Relaxed structures: LaAlO3/LaAl0.75Sc0.25O3 on BiAl0.75Sc0.25O3(001)

Each layer is strained to the substrate's lattice, and an alloy is one ordered cell. In a superlattice, the layers' middles were held while the interfaces relaxed.

Bulk LaAlO3, strained in its (001) plane, started from a⁻a⁻c⁻ tilts (LaAlO3), relaxed in r2SCAN:
{"group": "C2/c", "cell": {"a": 9.26, "b": 5.437, "c": 5.437, "beta": 125.94}, "sites": [["Al", "4c", 0.25, 0.25, 0], ["La", "4e", 0, 0.25, 0.25], ["O", "4e", 0, 0.2092, 0.75], ["O", "8f", 0.2293, 0.4991, 0.7284]]}

Bulk LaAl0.75Sc0.25O3, strained in its (001) plane, started from a⁻a⁻c⁺ tilts (LaAl0.75Sc0.25O3), relaxed in r2SCAN:
{"group": "P-1", "cell": {"a": 5.437, "b": 5.437, "c": 7.756, "alpha": 90.1, "beta": 90.35, "gamma": 90.0}, "sites": [["Al", "1a", 0, 0, 0], ["Al", "1b", 0, 0, 0.5], ["Al", "1e", 0.5, 0.5, 0], ["La", "2i", 0.0008, 0.4996, 0.2444], ["La", "2i", 0.4947, 0.998, 0.7581], ["O", "2i", 0.0228, 0.9645, 0.7538], ["O", "2i", 0.1899, 0.2867, 0.5082], ["O", "2i", 0.2325, 0.7342, 0.0271], ["O", "2i", 0.2666, 0.2317, 0.9934], ["O", "2i", 0.2857, 0.8091, 0.474], ["O", "2i", 0.4789, 0.534, 0.7629], ["Sc", "1h", 0.5, 0.5, 0.5]]}

Bulk LaAl0.75Sc0.25O3, strained in its (001) plane, started from a⁻a⁻c⁻ tilts (LaAl0.75Sc0.25O3), relaxed in r2SCAN:
{"group": "P-1", "cell": {"a": 5.437, "b": 5.437, "c": 7.756, "alpha": 90.11, "beta": 90.35, "gamma": 90.0}, "sites": [["Al", "1a", 0, 0, 0], ["Al", "1b", 0, 0, 0.5], ["Al", "1e", 0.5, 0.5, 0], ["La", "2i", 0.0008, 0.4996, 0.2444], ["La", "2i", 0.4948, 0.998, 0.7581], ["O", "2i", 0.0228, 0.9646, 0.7538], ["O", "2i", 0.1899, 0.2867, 0.5082], ["O", "2i", 0.2325, 0.7341, 0.0271], ["O", "2i", 0.2667, 0.2316, 0.9935], ["O", "2i", 0.2857, 0.8091, 0.474], ["O", "2i", 0.4789, 0.5339, 0.7629], ["Sc", "1h", 0.5, 0.5, 0.5]]}

A superlattice of the two layers (21 Al, 24 La, 72 O and 3 Sc atoms), relaxed in r2SCAN:
120
Lattice="5.437 0 0 0 5.437 0 -0.0383 0.132 45.693" pbc="T T T"
Al 5.436 0.003 0.013
O 4.135 1.418 0.116
O 4.024 4.137 0.192
O 2.503 2.667 1.838
O 0.211 0.094 1.913
La 0.005 2.696 1.881
La 2.717 5.432 1.894
O 4.394 3.903 3.685
O 3.876 1.057 3.784
Al -0.003 0.019 3.879
Sc 2.71 2.743 3.876
O 1.553 4.428 3.972
O 1.03 1.577 4.072
O 5.225 5.36 5.846
La 2.714 0.043 5.863
La 5.418 2.784 5.879
O 2.898 2.859 5.917
O 1.432 1.311 7.546
O 1.246 4.035 7.705
Al 5.423 0.048 7.756
O 4.163 1.498 7.807
Al 2.705 2.767 7.756
O 3.977 4.222 7.966
La -0.006 2.75 9.632
O 2.516 2.663 9.595
La 2.699 0.055 9.652
O 0.176 0.184 9.666
O 4.379 3.954 11.432
Al 5.416 0.072 11.634
O 3.857 1.104 11.57
Sc 2.698 2.791 11.634
O 1.538 4.477 11.698
O 1.017 1.627 11.836
La 2.696 0.089 13.616
La 5.402 2.831 13.636
O 5.22 5.397 13.602
O 2.879 2.918 13.673
O 1.413 1.361 15.299
O 1.234 4.084 15.441
Al 5.41 0.09 15.505
Al 2.687 2.816 15.506
O 4.143 1.538 15.57
O 3.967 4.264 15.713
O 2.489 2.731 17.337
La 2.681 0.098 17.39
O 0.178 0.208 17.409
La 5.414 2.791 17.377
O 4.361 4.005 19.179
O 3.847 1.155 19.263
Al 5.4 0.121 19.368
Sc 2.686 2.835 19.371
O 1.516 4.516 19.474
O 1.004 1.673 19.558
La 2.683 0.147 21.347
O 5.181 5.492 21.326
O 2.899 2.896 21.402
La 5.392 2.881 21.357
O 1.368 1.443 23.046
O 1.268 4.163 23.106
Al 5.399 0.134 23.219
Al 2.681 2.859 23.249
O 4.096 1.545 23.351
O 3.988 4.27 23.414
La 2.678 0.147 25.099
O 0.184 0.166 25.097
O 2.463 2.816 25.101
La 5.399 2.861 25.098
O 4.029 1.484 26.826
O 4.051 4.203 26.8
Al 5.399 0.14 26.965
Al 2.682 2.852 26.969
O 1.31 1.507 27.135
O 1.334 4.225 27.103
La 2.682 0.135 28.833
O 5.177 0.122 28.833
O 2.902 2.862 28.834
La 5.398 2.857 28.833
O 1.321 1.492 30.545
O 1.321 4.21 30.545
Al 5.399 0.132 30.7
Al 2.68 2.851 30.7
O 4.039 1.491 30.855
O 4.04 4.21 30.855
O 0.184 0.132 32.574
La 2.68 0.132 32.574
O 2.458 2.851 32.574
La 5.399 2.85 32.574
O 4.039 1.491 34.293
O 4.04 4.21 34.293
Al 5.399 0.132 34.448
Al 2.68 2.851 34.448
O 1.321 1.492 34.604
O 1.321 4.21 34.604
La 2.68 0.132 36.322
O 5.177 0.132 36.322
O 2.902 2.851 36.322
La 5.399 2.851 36.322
O 1.324 1.487 38.032
O 1.317 4.205 38.051
Al 5.398 0.133 38.197
Al 2.68 2.846 38.196
O 4.042 1.492 38.345
O 4.036 4.211 38.358
La 2.68 0.128 40.071
O 0.181 0.155 40.071
O 2.459 2.827 40.07
La 5.398 2.843 40.071
O 4.019 1.47 41.817
O 4.058 4.188 41.769
Al 5.399 0.126 41.947
Al 2.678 2.851 41.943
O 1.302 1.507 42.119
O 1.339 4.226 42.077
La 5.399 2.845 43.821
O 2.893 2.899 43.818
O 5.179 5.525 43.822
La 2.682 5.558 43.82
O 1.376 1.432 45.506
O 1.258 4.156 45.585
Al 2.679 2.848 45.678
